Relaxed structures from a DFT study of a free-standing (110) film of 5 cation layers cut from polar orthorhombic (Pmn21) HfO2; indexed on a 3.4 × 5.1 × 3.8 Å cell, bare

They can include metastable forms, forms that only their symmetry keeps from distorting, and reference structures, such as a clean host or a free molecule. Many lattices were held, and may come from another functional. Learned potentials proposed many of the starting structures, and made any amorphous part.

A film (20 Hf and 40 O atoms), relaxed in r2SCAN+rVV10:
60
Lattice="7.2299 0 0 3.2622 6.4521 0 0 0 27.1" pbc="T T F"
O 3.657 0.76 7
O 8.903 3.987 7
O 7.246 0.037 7.288
O 5.262 3.263 7.288
Hf 5.458 1.142 7.838
Hf 3.474 4.368 7.838
Hf 1.873 0.983 7.973
Hf 7.119 4.21 7.973
O 7.439 2.266 8.478
O 5.455 5.492 8.478
O 3.031 2.533 8.816
O 8.278 5.759 8.816
O 5.337 1.691 9.8
O 3.353 4.917 9.8
O 1.612 0.895 10.141
O 6.858 4.121 10.141
Hf 7.183 2.073 10.667
Hf 5.199 5.299 10.667
Hf 3.467 2.041 10.752
Hf 8.713 5.267 10.752
O 3.776 0.025 11.278
O 1.792 3.251 11.278
O 6.648 0.258 11.61
O 4.664 3.485 11.61
O 6.947 2.672 12.641
O 4.964 5.898 12.641
O 3.198 1.9 13
O 8.444 5.126 13
Hf 8.777 3.079 13.51
Hf 6.794 6.305 13.51
Hf 5.074 3.025 13.59
Hf 10.321 6.251 13.59
O 5.381 1.02 14.101
O 3.398 4.246 14.101
O 1.017 1.249 14.46
O 6.263 4.475 14.46
O 3.307 0.426 15.491
O 8.553 3.652 15.491
O 4.811 2.885 15.822
O 10.057 6.111 15.822
Hf 5.135 0.844 16.349
Hf 3.151 4.07 16.349
Hf 1.446 0.768 16.433
Hf 6.693 3.994 16.433
O 6.995 1.982 16.96
O 5.011 5.208 16.96
O 2.62 2.243 17.301
O 7.866 5.469 17.301
O 4.892 1.454 18.284
O 2.909 4.68 18.284
O 1.159 0.627 18.623
O 6.405 3.853 18.623
Hf 6.798 1.79 19.128
Hf 4.814 5.016 19.128
Hf 3.055 1.888 19.263
Hf 8.302 5.114 19.263
O 8.481 3.019 19.813
O 6.497 6.245 19.813
O 6.193 0.096 20.1
O 4.209 3.322 20.1

A film (20 Hf and 40 O atoms), relaxed in r2SCAN+rVV10:
60
Lattice="7.2299 0 0 3.2622 6.4521 0 0 0 27.3" pbc="T T F"
O 8.758 3.923 7.023
O 3.662 0.67 7.282
O 5.43 3.141 7.306
O 7.233 0.11 7.397
Hf 5.473 1.229 7.941
Hf 7.04 4.152 8.092
Hf 3.069 4.57 8.107
Hf 1.859 0.967 8.171
O 5.372 5.435 8.647
O 7.466 2.266 8.717
O 8.524 5.539 8.908
O 2.989 2.606 8.96
O 5.305 1.63 9.916
O 3.344 4.929 10.118
O 1.612 0.889 10.318
O 6.858 4.131 10.309
Hf 7.153 2.072 10.85
Hf 5.213 5.282 10.836
Hf 3.458 2.052 10.896
Hf 8.698 5.25 10.966
O 3.771 0.028 11.419
O 1.778 3.235 11.469
O 6.594 0.304 11.817
O 4.712 3.426 11.765
O 6.954 2.688 12.838
O 4.952 5.882 12.805
O 3.202 1.891 13.162
O 8.431 5.123 13.183
Hf 1.554 3.067 13.69
Hf 6.778 6.306 13.688
Hf 5.076 3.016 13.763
Hf 10.315 6.25 13.77
O 5.378 1.017 14.29
O 3.391 4.237 14.266
O 1.027 1.234 14.632
O 6.243 4.483 14.644
O 3.304 0.425 15.666
O 8.547 3.645 15.667
O 4.805 2.881 16.003
O 10.056 6.104 15.997
Hf 5.132 0.839 16.525
Hf 3.147 4.065 16.525
Hf 1.444 0.762 16.612
Hf 6.686 3.99 16.608
O 6.991 1.975 17.134
O 5.007 5.204 17.14
O 2.615 2.238 17.478
O 7.862 5.465 17.476
O 4.888 1.451 18.462
O 2.904 4.674 18.459
O 1.155 0.622 18.8
O 6.401 3.848 18.798
Hf 6.794 1.785 19.304
Hf 4.81 5.011 19.305
Hf 3.052 1.883 19.44
Hf 8.297 5.109 19.438
O 8.477 3.015 19.988
O 6.494 6.24 19.988
O 6.189 0.091 20.275
O 4.204 3.318 20.277

A film (20 Hf and 40 O atoms), relaxed in r2SCAN+rVV10:
60
Lattice="7.2299 0 0 3.2622 6.4521 0 0 0 27.4" pbc="T T F"
O 3.516 0.698 6.995
O 8.912 3.897 7.251
O 3.452 6.367 7.275
O 5.253 3.338 7.369
Hf 3.492 4.457 7.911
Hf 1.798 0.928 8.062
Hf 5.056 1.348 8.081
Hf 7.11 4.195 8.142
O 7.359 2.209 8.618
O 5.488 5.494 8.687
O 3.281 2.315 8.878
O 8.241 5.833 8.932
O 3.327 4.859 9.886
O 5.33 1.704 10.092
O 1.617 0.906 10.282
O 6.861 4.117 10.286
Hf 7.201 2.06 10.809
Hf 5.173 5.299 10.818
Hf 3.454 2.025 10.938
Hf 8.709 5.281 10.868
O 3.766 0.008 11.442
O 1.79 3.258 11.386
O 6.703 0.202 11.737
O 4.609 3.533 11.79
O 6.934 2.677 12.769
O 4.976 5.897 12.815
O 3.184 1.898 13.143
O 8.456 5.118 13.146
Hf 5.072 3.039 13.741
Hf 8.766 3.075 13.665
Hf 10.327 6.23 13.733
Hf 6.8 6.297 13.66
O 5.381 1.021 14.233
O 3.399 4.236 14.278
O 0.976 1.257 14.596
O 6.291 4.461 14.617
O 3.28 0.488 15.609
O 8.577 3.581 15.66
O 4.806 2.883 16.005
O 10.069 6.112 15.962
Hf 5.15 0.844 16.459
Hf 3.139 4.078 16.531
Hf 1.451 0.79 16.576
Hf 6.695 3.967 16.594
O 6.978 1.983 17.122
O 5.009 5.197 17.108
O 7.853 5.477 17.307
O 2.68 2.239 17.51
O 4.971 1.128 18.516
O 2.855 4.745 18.47
O 1.137 0.595 18.709
O 6.49 3.898 18.783
Hf 6.878 1.828 19.337
Hf 4.828 5.014 19.255
Hf 8.295 5.563 19.318
Hf 2.964 1.908 19.485
O 6.429 6.285 20.029
O 8.508 2.801 20.127
O 4.282 3.269 20.143
O 6.305 0.194 20.405
